Relaxed structures: amorphous Si29Ge26Se45

A learned potential made each cell by melting and quenching, and DFT then relaxed it at 0 K.

A cell of the glass, with its volume free (26 Ge, 45 Se and 29 Si atoms), relaxed in r2SCAN+rVV10:
100
Lattice="13.809 0 0 0 13.809 0 0 0 13.809" pbc="T T T"
Si 1.219 4.885 0.064
Ge 9.258 2.677 0.347
Se 5.043 11.656 0.305
Ge 3.547 4.06 0.455
Ge 11.364 4.011 0.675
Se 12.931 9.192 0.677
Si 8.199 0.552 0.901
Si 5.733 9.558 0.881
Se 9.382 10.661 0.895
Ge 0.808 1.659 1.136
Se 0.133 13.225 1.353
Se 6.98 6.205 1.551
Se 4.099 8.2 1.616
Ge 2.239 9.781 1.621
Ge 4.585 0.969 1.722
Ge 7.411 3.823 1.697
Si 0.647 5.94 2.116
Si 7.556 10.26 2.263
Si 0.501 8.299 2.39
Ge 5.077 3.262 2.525
Si 4.748 12.432 2.498
Se 9.87 7.604 2.559
Ge 12.329 4.97 2.744
Se 10.598 13.659 3.196
Si 8.303 13.786 3.155
Si 0.978 2.615 3.319
Ge 2.901 11.256 3.485
Ge 1.045 12.82 3.542
Se 8.814 3.681 3.747
Si 1.884 4.756 3.742
Se 4.141 5.168 3.731
Si 6.828 12.011 3.651
Si 8.589 8.888 3.849
Se 12.608 2.883 3.927
Si 11.345 6.708 4.097
Se 11.737 10.358 4.125
Se 2.082 1.007 4.436
Si 12.948 8.425 4.353
Si 7.903 1.711 4.615
Se 2.669 8 4.576
Se 5.703 2.198 4.922
Ge 13.238 11.97 5.216
Ge 6.611 4.587 5.498
Ge 11.21 13.328 5.537
Se 5.843 7.657 5.742
Ge 3.317 10.24 5.766
Se 1.148 4.882 5.923
Si 7.203 11.239 5.932
Se 10.344 6.006 5.962
Ge 7.916 8.897 6.239
Si 1.639 7.087 6.3
Se 4.246 13.345 6.407
Ge 9.166 12.475 6.497
Se 13.453 8.183 6.609
Si 8.736 1.114 6.759
Ge 1.076 11.143 6.812
Se 11.009 1.512 6.914
Se 8.33 3.806 7.264
Ge 10.194 8.059 7.373
Se 4.749 4.566 7.551
Si 2.304 13.041 7.615
Si 4.91 6.883 7.691
Ge 6.026 12.478 7.736
Se 1.546 1.37 8.088
Se 2.786 7.544 8.234
Si 7.434 0.521 8.61
Se 9.723 11.513 8.645
Si 6.642 3.921 8.743
Ge 13.515 10.56 8.884
Se 9.585 6.358 9.259
Se 6.012 7.628 9.552
Se 5.107 11.244 9.567
Si 2.909 11.957 9.646
Se 12.848 12.917 9.579
Se 6.045 1.964 9.764
Se 12.684 4.171 9.861
Si 7.406 5.852 9.883
Si 0.706 0.546 10.047
Si 9.075 13.271 9.968
Se 12.49 7.858 10.332
Se 1.745 10.113 10.291
Ge 10.84 0.772 11.188
Ge 13.028 2.16 11.158
Si 12.984 5.911 11.339
Ge 10.143 7.735 11.34
Se 2.477 13.535 11.28
Se 7.931 12.143 11.616
Se 9.189 2.508 11.785
Se 1.336 6.235 12.032
Se 8.054 5.594 12.056
Se 4.551 5.19 12.339
Se 6.482 8.652 12.732
Se 11.459 6.075 13.091
Se 11.296 13.156 13.071
Si 6.269 6.403 13.217
Ge 13.4 3.086 13.434
Ge 0.765 10.653 13.459
Si 9.138 12.597 13.494
Se 6.22 1.131 13.727
Se 2.97 1.616 13.786

A cell of the glass, with its volume free (26 Ge, 45 Se and 29 Si atoms), relaxed in r2SCAN+rVV10:
100
Lattice="13.8341 0 0 0 13.8341 0 0 0 13.8341" pbc="T T T"
Se 1.384 1.883 0.386
Se 11.839 1.046 0.642
Si 3.032 3.477 0.555
Ge 6.933 9.215 0.593
Si 5.038 2.235 0.814
Si 5.871 7.051 1.001
Ge 10.53 7.08 0.977
Se 2.22 8.917 1.088
Se 12.957 6.699 1.297
Si 9.91 1.994 1.383
Ge 7.295 13.021 1.506
Ge 7.647 5.493 1.591
Se 4.54 0.151 1.657
Se 0.987 12.432 1.663
Si 2.305 0.477 2.003
Ge 10.213 4.331 2.214
Si 6.236 3.611 2.262
Si 2.51 4.895 2.38
Ge 7.287 10.717 2.522
Si 2.482 7.253 2.67
Si 1.954 10.591 2.675
Si 8.707 0.634 2.877
Ge 12.565 5.001 2.952
Si 4.776 7.592 3.08
Se 0.807 3.879 3.496
Se 11.056 11.682 3.452
Si 4.485 4.433 3.581
Se 9.905 8.141 3.64
Si 7.452 2.361 3.834
Si 5.504 9.747 3.84
Si 9.207 10.327 3.889
Se 3.75 11.271 3.916
Se 0.241 9.915 4.043
Se 2.179 0.937 4.267
Si 10.323 13.653 4.36
Se 9.17 4.049 4.511
Si 1.029 7.81 4.468
Se 12.073 1.351 4.667
Se 5.47 6.143 4.764
Ge 12.867 6.453 4.936
Ge 3.922 2.563 5.004
Se 6.137 1.819 5.611
Si 11.092 7.895 5.623
Si 10.646 2.747 5.794
Se 6.295 9.274 5.987
Si 8.291 10.445 6.04
Se 7.442 12.58 6.111
Se 2.561 7.714 6.167
Ge 0.812 12.932 6.388
Si 9.458 13.513 6.515
Se 11.888 9.732 6.65
Se 4.308 13.097 6.922
Se 13.637 5.297 6.954
Se 9.438 7.05 6.998
Se 2.927 2.975 7.102
Se 9.157 1.819 7.254
Si 12.011 3.784 7.42
Ge 2.464 0.656 7.663
Ge 9.775 9.952 7.995
Se 1.436 10.95 8.139
Ge 12.804 13.597 8.089
Ge 1.583 8.459 8.191
Se 10.47 12.569 8.364
Se 13.02 2.152 8.682
Ge 13.058 7.794 8.83
Se 10.566 4.486 9.124
Ge 10.687 6.951 9.078
Si 4.82 13.185 9.112
Se 6.994 13.758 9.481
Ge 5.838 8.415 9.59
Ge 2.573 6.547 9.686
Se 7.28 6.245 9.844
Se 3.159 0.651 9.984
Se 4.33 11.087 9.992
Si 0.359 11.158 10.182
Se 12.344 9.779 10.264
Se 13.534 13.295 10.36
Se 5.79 3.083 10.828
Se 0.308 6.571 10.778
Se 7.614 10.021 10.794
Ge 9.218 7.428 11.137
Ge 11.721 3.506 11.238
Se 9.847 1.763 11.358
Se 3.999 7.949 11.355
Si 6.514 5.049 11.681
Si 5.825 11.273 11.678
Ge 6.928 13.344 11.866
Se 1.483 10.558 11.998
Ge 13.572 8.774 12.34
Se 10.307 5.478 12.453
Ge 11.061 13.554 12.541
Se 2.883 4.985 12.649
Ge 6.39 1.718 12.747
Si 4.811 6.284 12.8
Ge 8.735 10.215 13.083
Si 8.227 4.69 13.215
Si 8.645 2.426 13.252
Ge 8.816 12.672 13.373
Se 10.894 9.307 13.48
Se 5 10.433 13.589

A cell of the glass, with its volume free (26 Ge, 45 Se and 29 Si atoms), relaxed in r2SCAN+rVV10:
100
Lattice="14.109 0 0 0 14.109 0 0 0 14.109" pbc="T T T"
Se 11.618 10.775 0.03
Si 10.057 1.719 0.231
Se 11.96 0.461 0.446
Si 3.044 2.746 0.487
Se 7.978 12.257 0.654
Se 12.508 4.696 0.922
Si 9.041 5.253 0.941
Si 9.532 10.535 0.885
Se 14.071 7.553 1.742
Se 6.375 1.572 1.8
Se 9.642 7.233 1.811
Se 2.593 10.076 1.789
Si 8.656 1.745 2.13
Se 3.27 5.743 2.299
Si 12.689 1.144 2.508
Se 0.854 0.754 2.65
Si 3.351 3.504 2.796
Se 4.47 12.955 2.841
Si 8.844 3.91 2.902
Si 8.261 12.264 2.912
Ge 12.397 3.521 2.982
Si 0.907 9.163 3.037
Si 1.203 6.307 3.237
Se 9.614 10.469 3.221
Se 13.441 10.737 3.554
Si 3.719 10.93 3.55
Ge 9.307 0.135 3.689
Si 5.408 2.571 3.68
Se 5.677 9.899 4.117
Si 6.241 12.131 4.074
Ge 11.633 14.011 4.218
Se 6.952 4.318 4.343
Si 0.075 4.511 4.326
Se 10.543 4.192 4.384
Si 1.981 3.238 4.785
Se 1.692 7.926 4.779
Si 0.683 14.105 4.831
Si 0.59 11.812 5.143
Se 2.68 10.979 5.588
Ge 4.779 1.188 5.738
Ge 8.267 0.764 5.778
Ge 12.813 0.904 5.969
Ge 2.352 1.182 6.009
Ge 6.331 13.401 6.11
Se 13.348 5.537 6.223
Se 2.91 4.738 6.334
Ge 7.624 3.042 6.536
Se 11.498 10.751 6.805
Si 13.595 11.614 7.219
Se 9.899 0.146 7.396
Si 0.996 4.901 7.599
Ge 5.629 2.338 7.802
Se 9.335 3.85 7.994
Se 8.643 9.547 8.127
Ge 13.328 13.862 8.052
Ge 1.321 1.061 8.369
Se 0.866 10.297 8.418
Ge 6.619 12.511 8.435
Se 4.138 12.55 8.484
Se 0.038 3.109 8.688
Si 9.186 1.724 8.9
Si 10.598 10.518 8.916
Se 1.887 6.337 9.169
Ge 6.954 0.878 9.311
Se 4.824 3.979 9.405
Se 12.434 7.213 9.486
Se 5.256 9.105 9.607
Si 7.502 9.019 10.029
Se 10.215 12.38 10.278
Ge 12.166 13.848 10.266
Ge 13.819 10.365 10.509
Ge 11.624 9.21 10.628
Ge 1.896 0.182 10.661
Si 0.245 7.047 10.667
Ge 4.092 13.189 10.738
Se 8.036 6.935 10.823
Ge 10.626 1.701 10.874
Ge 6.685 3.006 10.986
Ge 4.006 2.341 11.205
Ge 0.051 12.693 11.214
Ge 1.526 3.997 11.549
Se 11.084 3.967 11.604
Ge 5.99 0.526 11.694
Se 1.158 8.888 11.673
Se 7.617 10.604 11.696
Si 5.403 9.903 11.755
Se 3.829 11.378 12.371
Se 9.105 0.79 12.504
Se 0.161 5.726 12.498
Si 1.67 0.55 13.011
Se 3.9 4.22 13.019
Si 7.349 7.372 13.002
Ge 11.533 8.495 13.082
Se 5.237 8.231 13.312
Se 0.566 12.753 13.558
Se 0.824 2.57 13.81
Si 10.657 3.933 13.879
Se 7.025 5.296 13.979
Si 9.22 8.45 13.977
Se 3.702 0.594 14.098

A cell of the glass, with its volume free (26 Ge, 45 Se and 29 Si atoms), relaxed in r2SCAN+rVV10:
100
Lattice="13.9402 0 0 0 13.9402 0 0 0 13.9402" pbc="T T T"
Si 7.352 8.57 0.429
Se 11.507 13.517 0.456
Se 2.295 2.089 0.6
Se 5.84 13.471 0.636
Ge 2.166 5.246 0.873
Ge 13.63 4.473 1.019
Se 1.441 7.682 1.115
Se 0.781 12.335 1.435
Se 6.351 3.899 1.599
Se 5.469 8.093 1.667
Se 9.624 2.306 1.785
Si 13.19 0.01 1.942
Ge 0.171 2.234 1.879
Se 8.763 9.197 2.121
Si 10.369 0.204 2.339
Se 12.347 6.009 2.55
Si 6.778 0.015 2.615
Si 7.522 2.247 2.644
Se 3.721 10.835 2.681
Si 2.226 12.486 3.176
Se 8.701 12.834 3.203
Se 3.307 0.571 3.422
Ge 1.877 4.818 3.433
Si 6.963 8.457 3.36
Ge 5.942 4.756 3.814
Se 12.007 0.028 3.925
Ge 10.125 5.447 4.016
Se 0.772 2.769 4.121
Si 0.047 6.233 4.219
Si 5.203 13.609 4.29
Se 3.89 7.477 4.54
Se 7.385 6.634 4.64
Se 0.218 8.504 4.691
Si 4.685 11.341 4.687
Se 7.423 2.964 4.886
Ge 3.773 5.112 5.068
Se 1.12 12.111 5.136
Se 6.449 9.934 5.156
Ge 10.834 9.579 5.323
Se 11.071 3.821 5.842
Ge 2.295 8.555 5.921
Ge 6.183 1.017 5.97
Ge 10.647 7.111 6.011
Ge 12.673 5.7 6.116
Si 2.841 10.933 6.113
Ge 8.924 11.104 6.227
Si 7.977 13.454 6.777
Ge 5.355 4.776 7.129
Se 11.524 11.219 7.14
Se 9.862 0.774 7.167
Ge 9.852 5.223 7.542
Si 5.057 2.394 7.635
Se 1.969 4.126 7.614
Si 13.867 5.102 8.068
Ge 2.532 7.68 8.208
Ge 2.729 11.544 8.444
Se 12.915 1.568 8.453
Ge 7.512 4.758 8.477
Si 3.594 5.576 8.533
Se 8.257 10.379 8.53
Se 0.51 12.426 8.501
Se 12.927 8.701 9.044
Ge 7.254 12.909 9.049
Ge 3.424 1.356 9.096
Se 6.889 1.931 9.054
Si 10.296 11.383 9.08
Ge 4.585 13.054 9.199
Si 9.623 13.624 9.203
Ge 1.014 0.635 9.316
Ge 0.555 6.938 9.377
Si 12.817 3.616 9.462
Si 2.962 9.498 9.68
Se 10.75 4.529 9.767
Se 7.717 6.791 9.852
Se 5.229 9.402 10.017
Si 3.523 5.074 10.838
Se 9.696 0.815 11.126
Si 3.787 2.703 11.1
Si 12.629 9.459 11.167
Se 10.658 10.591 11.215
Si 6.157 2.119 11.329
Si 1.333 5.858 11.422
Ge 7.328 13.852 11.53
Ge 0.079 3.84 11.584
Se 4.463 12.797 11.62
Se 0.913 0.235 11.691
Si 7.005 5.852 11.789
Si 1.883 9.468 11.82
Si 5.04 10.62 11.909
Se 0.198 11.004 11.9
Se 7.667 3.676 12.135
Si 1.771 2.224 12.318
Se 4.835 6.225 12.379
Se 12.498 7.743 12.647
Se 7.219 10.34 12.785
Si 0.861 7.618 12.887
Se 12.192 3.974 13.12
Se 8.378 6.795 13.425
Se 3.542 9.785 13.377
Ge 7.994 12.709 13.694

A cell of the glass, with its volume free (26 Ge, 45 Se and 29 Si atoms), relaxed in r2SCAN+rVV10:
100
Lattice="13.8229 0 0 0 13.8229 0 0 0 13.8229" pbc="T T T"
Se 12.187 9.992 0.035
Se 6.056 6.267 0.583
Se 8.628 9.424 0.633
Se 4.968 10.136 0.631
Si 3.979 5.357 1.01
Se 13.687 4.919 1.07
Ge 7.201 13.178 1.145
Ge 9.74 13.599 1.08
Si 0.003 1.443 1.349
Se 1.552 11.803 1.278
Ge 11.449 11.777 1.426
Si 6.999 10.794 1.546
Se 2.712 7.164 1.591
Ge 3.359 0.404 1.733
Si 11.619 2.238 1.72
Se 10.323 6.016 2.077
Ge 13.447 13.032 2.078
Se 7.836 3.258 2.525
Si 11.952 4.44 2.506
Si 6.461 5.108 2.502
Si 0.877 6.271 2.621
Se 1.727 1.84 2.814
Ge 5.638 0.399 2.93
Se 4.411 4.192 2.922
Se 13.385 8.069 3.064
Se 10.623 0.775 3.184
Se 10.486 10.633 3.241
Se 7.044 10.468 3.836
Se 7.194 6.776 3.903
Si 9.396 6.253 4.144
Ge 4.557 9.715 4.145
Se 1.375 4.999 4.447
Ge 5.218 12.176 4.502
Ge 13.615 12.742 4.482
Si 7.891 3.226 4.832
Ge 12.819 4.782 4.834
Se 2.073 11.963 4.782
Ge 11.989 10.931 5.144
Ge 12.484 7.309 5.215
Se 3.682 1.589 5.419
Se 10.134 7.982 5.358
Se 8.322 1.106 5.54
Se 9.752 4.395 5.46
Se 6.179 4.322 5.936
Si 13.576 0.756 6.022
Se 1.666 8.144 6.337
Se 5.245 9.086 6.429
Se 10.54 12.263 6.608
Ge 12.775 3.005 6.655
Ge 13.302 9.137 6.831
Si 1.912 1.285 6.868
Si 5.134 2.58 6.953
Si 2.226 11.588 7.06
Ge 5.623 12.817 7.096
Si 3.206 9.466 7.342
Ge 6.862 1.028 7.434
Si 12.378 13.235 7.543
Se 1.258 3.412 7.631
Ge 0.043 11.394 7.91
Ge 3.364 13.459 8.024
Se 10.838 6.467 8.616
Si 11.413 2.751 8.767
Ge 8.989 3.618 8.77
Si 12.422 8.091 8.855
Ge 4.268 3.406 9.001
Se 6.599 11.516 9.086
Ge 3.277 5.732 9.217
Se 11.807 0.544 9.446
Ge 7.801 1.542 9.628
Si 3.531 9.07 9.619
Ge 2.067 2.476 9.928
Se 0.379 7.097 9.932
Se 11.557 9.772 10.114
Si 13.638 10.717 10.127
Se 4.848 7.325 10.259
Se 12.663 3.749 10.442
Si 4.767 10.904 10.43
Si 5.633 2.222 10.542
Se 3.289 12.739 10.469
Si 1.389 9.052 10.597
Si 11.174 5.467 10.709
Ge 7.761 13.204 10.832
Se 8.345 8.408 10.853
Se 9.165 4.478 11.165
Se 2.224 4.66 11.407
Se 9.515 11.883 11.73
Se 13.815 12.405 11.652
Si 4.488 0.56 11.75
Si 8.096 10.091 12.303
Se 5.941 3.6 12.396
Se 11.513 6.767 12.468
Si 5.878 10.938 12.499
Ge 8.974 6.704 12.604
Si 6.257 13.209 12.715
Se 1.776 9.147 12.839
Se 0.653 1.576 12.987
Si 3.719 3.855 12.996
Si 0.377 10.886 13.316
Ge 3.027 1.575 13.391
Se 10.494 1.691 13.59

A cell of the glass, with its volume free (26 Ge, 45 Se and 29 Si atoms), relaxed in r2SCAN+rVV10:
100
Lattice="13.8802 0 0 0 13.8802 0 0 0 13.8802" pbc="T T T"
Si 5.251 13.191 0.265
Se 8.112 4.837 0.434
Si 10.066 3.709 0.611
Si 4.513 2.153 0.664
Ge 13.686 3.104 1.038
Ge 12.062 4.961 1.015
Se 8.066 8.546 1.146
Se 6.327 1.013 1.426
Ge 2.601 6.754 1.35
Se 4.521 9.441 1.374
Se 0.567 8.135 1.536
Se 9.741 1.969 2.014
Si 4.89 11.638 2.003
Ge 12.107 13.058 2.123
Ge 12.099 1.663 2.309
Ge 1.684 4.363 2.252
Se 1.364 11.46 2.415
Se 3.716 3.086 2.587
Si 6.309 8.562 2.563
Se 9.9 12.303 2.56
Se 5.913 6.345 3.069
Se 6.823 12 3.174
Si 11.817 5.123 3.415
Si 3.249 11.932 3.632
Se 9.73 5.906 3.826
Si 13.522 12.072 3.754
Se 12.337 3.059 4.313
Se 2.777 8.119 4.324
Si 6.834 10.06 4.347
Se 12.347 10.216 4.456
Si 10.325 11.277 4.579
Se 13.367 6.461 4.734
Se 3.46 13.795 4.839
Ge 1.179 4.44 4.875
Si 4.572 6.805 4.853
Se 8.96 9.494 5.051
Si 3.29 10.206 5.226
Se 13.611 13.779 5.159
Se 6.515 2.446 5.511
Ge 3.4 5.092 6.013
Ge 9.88 5.787 6.2
Si 5.401 9.967 6.227
Se 10.322 12.804 6.335
Se 1.545 10.747 6.517
Se 6.452 12.804 6.524
Ge 5.817 7.707 6.642
Ge 1.771 13.27 6.648
Si 12.15 6.451 6.782
Se 9.554 3.484 6.922
Se 0.627 3.331 6.995
Ge 5.241 3.703 7.112
Si 6.475 1.063 7.333
Ge 7.96 6.85 7.373
Si 8.483 12.572 7.699
Se 12.144 8.511 7.767
Se 2.485 6.464 7.862
Si 13.01 4.676 8.047
Se 12.252 1.27 8.303
Se 4.638 1.8 8.46
Ge 7.035 4.842 8.519
Ge 5.608 10.925 8.454
Si 11.179 3.302 8.552
Si 4.437 7.329 8.565
Se 8.282 0.754 8.735
Se 3.807 12.357 9.139
Ge 8.498 8.319 9.247
Ge 7.928 10.799 9.38
Se 1.015 9.479 9.627
Ge 10.87 7.963 9.796
Se 13.833 5.449 10.045
Se 10.826 12.453 10.005
Se 5.398 5.922 10.119
Se 4.612 9.126 10.08
Si 12.427 0.168 10.278
Si 2.836 10.648 10.341
Se 0.681 13.233 10.37
Si 10.393 4.039 10.614
Si 8.179 4.738 10.635
Si 11.749 5.915 10.898
Ge 7.525 7.058 11.186
Si 11.42 9.451 11.624
Ge 13.778 9.528 11.742
Ge 8.018 10.924 11.991
Si 10.494 11.564 12.13
Se 6.216 12.599 12.132
Se 8.332 1.37 12.337
Ge 0.371 11.844 12.338
Si 12.265 1.08 12.405
Ge 10.404 2.537 12.453
Ge 7.263 3.49 12.487
Se 2.767 11.219 12.561
Se 0.253 2.361 12.671
Se 2.317 6.468 12.739
Se 4.908 3.619 12.793
Ge 6.685 8.877 12.983
Si 12.299 6.563 13.112
Si 0.467 7.669 13.203
Se 10.864 8.295 13.538
Ge 12.203 12.824 13.532
Se 3.309 0.432 13.614
